Relaxed surfaces of Ru2VSi (Fm-3m)

Miller indices refer to the conventional cell with roughly a = 5.9 Å. A slab's termination, or an adsorbate's site, needn't be the most stable one. Unless it was free, the lattice is the bulk crystal's, which may come from another functional.

A (110) slab (12 Ru, 6 Si and 6 V atoms, net moment 0.7 μB), relaxed in r2SCAN:
24
Lattice="4.166 0 0 0 5.9073 0 0 0 24.975" pbc="T T F"
V 0 0 7.242
Si 0 2.954 7.203
Ru 2.083 1.502 7.403
Ru 2.083 4.405 7.403
Si 2.083 0 9.324
V 2.083 2.954 9.264
Ru 0 1.475 9.413
Ru 0 4.432 9.413
V 0 0 11.443
Ru 2.083 1.471 11.46
Si 0 2.954 11.454
Ru 2.083 4.437 11.46
Si 2.083 0 13.521
Ru 0 1.482 13.514
V 2.083 2.954 13.532
Ru 0 4.425 13.514
Ru 2.083 1.479 15.561
Ru 2.083 4.429 15.561
V 0 0 15.711
Si 0 2.954 15.651
Ru 0 1.452 17.572
Ru 0 4.455 17.572
V 2.083 2.954 17.734
Si 2.083 0 17.773

A (110) slab with C added as an adsorbate (1 C, 24 Ru, 12 Si and 12 V atoms, net moment 0.7 μB), relaxed in r2SCAN with the first 24 atoms held:
49
Lattice="4.166 5.9073 0 -4.166 5.9073 0 0 0 24.975" pbc="T T F"
V 0 0 5.992
Si 0 2.954 5.953
V 0 5.907 5.992
Si 0 8.861 5.953
Ru -2.083 4.405 6.153
Ru 2.083 4.405 6.153
Ru -2.083 7.41 6.153
Ru 2.083 7.41 6.153
V -2.083 2.954 8.014
V 2.083 2.954 8.014
Si -2.083 5.907 8.074
Si 2.083 5.907 8.074
Ru 0 1.475 8.163
Ru 0 4.432 8.163
Ru 0 7.382 8.163
Ru 0 10.34 8.163
V 0 0 10.193
Si 0 2.954 10.204
Ru -2.083 4.437 10.21
Ru 2.083 4.437 10.21
V 0 5.907 10.193
Ru -2.083 7.378 10.21
Ru 2.083 7.378 10.21
Si 0 8.861 10.204
Ru 0.003 1.482 12.258
V -2.083 2.97 12.299
Ru 0.001 4.421 12.268
Si -2.083 5.896 12.303
Si 2.083 5.909 12.259
Ru -0.003 7.39 12.258
V -2.083 8.851 12.276
Ru -0.001 10.328 12.268
Ru -2.083 4.415 14.34
Ru 2.083 4.442 14.303
Ru -2.083 7.381 14.309
Ru 2.083 7.385 14.287
Si 0.018 2.962 14.403
V 0.004 5.901 14.443
V 4.162 5.901 14.443
Si -0.018 8.869 14.403
Ru -0.04 1.47 16.305
Ru -0.055 4.495 16.32
Ru 0.04 7.377 16.305
Ru 0.055 10.403 16.32
V 2.083 3.069 16.548
Si 2.083 5.853 16.487
V 2.083 8.562 16.585
Si -2.083 6.356 16.693
C -2.083 4.503 16.88

A (110) slab with O added as an adsorbate (1 O, 24 Ru, 12 Si and 12 V atoms, net moment 0.3 μB), relaxed in r2SCAN with the first 24 atoms held:
49
Lattice="4.166 5.9073 0 -4.166 5.9073 0 0 0 24.975" pbc="T T F"
V 0 0 5.992
Si 0 2.954 5.953
V 0 5.907 5.992
Si 0 8.861 5.953
Ru -2.083 4.405 6.153
Ru 2.083 4.405 6.153
Ru -2.083 7.41 6.153
Ru 2.083 7.41 6.153
V -2.083 2.954 8.014
V 2.083 2.954 8.014
Si -2.083 5.907 8.074
Si 2.083 5.907 8.074
Ru 0 1.475 8.163
Ru 0 4.432 8.163
Ru 0 7.382 8.163
Ru 0 10.34 8.163
V 0 0 10.193
Si 0 2.954 10.204
Ru -2.083 4.437 10.21
Ru 2.083 4.437 10.21
V 0 5.907 10.193
Ru -2.083 7.378 10.21
Ru 2.083 7.378 10.21
Si 0 8.861 10.204
Ru -0.005 1.483 12.263
V -2.083 2.954 12.273
V 2.083 2.954 12.292
Ru -0.005 4.425 12.263
Si -2.083 5.917 12.285
Si 2.083 5.898 12.285
Ru 0.005 7.39 12.263
Ru 0.005 10.332 12.263
Ru -2.083 4.419 14.315
Ru 2.083 4.445 14.289
Ru -2.083 7.369 14.289
Ru 2.083 7.396 14.315
Si 0.032 2.954 14.399
Si -0.032 8.861 14.399
V 0 0 14.455
V 0 5.907 14.455
Ru 0.019 1.459 16.313
Ru 0.019 4.449 16.313
Ru -0.019 7.366 16.313
Ru -0.019 10.356 16.313
V -2.083 2.954 16.462
Si -2.083 5.881 16.469
Si 2.083 5.934 16.469
V 2.083 2.954 16.859
O 2.083 2.954 18.447

A (110) slab with O added as an adsorbate (1 O, 24 Ru, 12 Si and 12 V atoms, net moment 0.4 μB), relaxed in r2SCAN with the first 24 atoms held:
49
Lattice="4.166 5.9073 0 -4.166 5.9073 0 0 0 24.975" pbc="T T F"
V 0 0 5.992
Si 0 2.954 5.953
V 0 5.907 5.992
Si 0 8.861 5.953
Ru -2.083 4.405 6.153
Ru 2.083 4.405 6.153
Ru -2.083 7.41 6.153
Ru 2.083 7.41 6.153
V -2.083 2.954 8.014
V 2.083 2.954 8.014
Si -2.083 5.907 8.074
Si 2.083 5.907 8.074
Ru 0 1.475 8.163
Ru 0 4.432 8.163
Ru 0 7.382 8.163
Ru 0 10.34 8.163
V 0 0 10.193
Si 0 2.954 10.204
Ru -2.083 4.437 10.21
Ru 2.083 4.437 10.21
V 0 5.907 10.193
Ru -2.083 7.378 10.21
Ru 2.083 7.378 10.21
Si 0 8.861 10.204
Ru -0.003 1.478 12.259
Ru -0.003 4.429 12.259
Si -2.083 5.905 12.279
Si 2.083 5.91 12.279
Ru 0.001 7.392 12.275
V -2.078 8.861 12.267
V 2.082 8.861 12.284
Ru 0.001 10.33 12.275
Si -0.006 2.954 14.337
Ru -2.074 4.426 14.323
Ru 2.059 4.426 14.313
Ru -2.107 7.389 14.313
Ru 2.092 7.388 14.323
Si -0.004 8.861 14.4
V 0 5.926 14.46
V 0 11.796 14.46
Ru 0.017 1.553 16.295
Ru 0.017 4.354 16.295
Ru 0.016 7.335 16.32
Ru 0.016 10.387 16.32
Si 2.056 5.85 16.467
Si -2.11 5.965 16.467
V -2.021 8.861 16.513
V 2.03 8.861 16.584
O -0.957 2.954 17.82

A (110) slab (24 Ru, 12 Si and 12 V atoms, net moment 1.4 μB), relaxed in r2SCAN with the first 24 atoms held:
48
Lattice="4.166 5.9073 0 -4.166 5.9073 0 0 0 24.975" pbc="T T F"
V 0 0 5.992
Si 0 2.954 5.953
V 0 5.907 5.992
Si 0 8.861 5.953
Ru -2.083 4.405 6.153
Ru 2.083 4.405 6.153
Ru -2.083 7.41 6.153
Ru 2.083 7.41 6.153
V -2.083 2.954 8.014
V 2.083 2.954 8.014
Si -2.083 5.907 8.074
Si 2.083 5.907 8.074
Ru 0 1.475 8.163
Ru 0 4.432 8.163
Ru 0 7.382 8.163
Ru 0 10.34 8.163
V 0 0 10.193
Si 0 2.954 10.204
Ru -2.083 4.437 10.21
Ru 2.083 4.437 10.21
V 0 5.907 10.193
Ru -2.083 7.378 10.21
Ru 2.083 7.378 10.21
Si 0 8.861 10.204
Ru 0 1.483 12.265
V -2.083 2.954 12.281
V 2.083 2.954 12.281
Ru 0 4.424 12.265
Si -2.083 5.907 12.27
Si 2.083 5.907 12.27
Ru 0 7.391 12.265
Ru 0 10.331 12.265
Ru -2.083 4.428 14.311
Ru 2.083 4.428 14.311
Ru -2.083 7.386 14.311
Ru 2.083 7.386 14.311
Si 0 2.954 14.4
Si 0 8.861 14.4
V 0 0 14.462
V 0 5.907 14.462
Ru 0 1.451 16.322
Ru 0 4.456 16.322
Ru 0 7.358 16.322
Ru 0 10.363 16.322
V -2.083 2.954 16.482
V 2.083 2.954 16.483
Si -2.083 5.907 16.524
Si 2.083 5.907 16.524
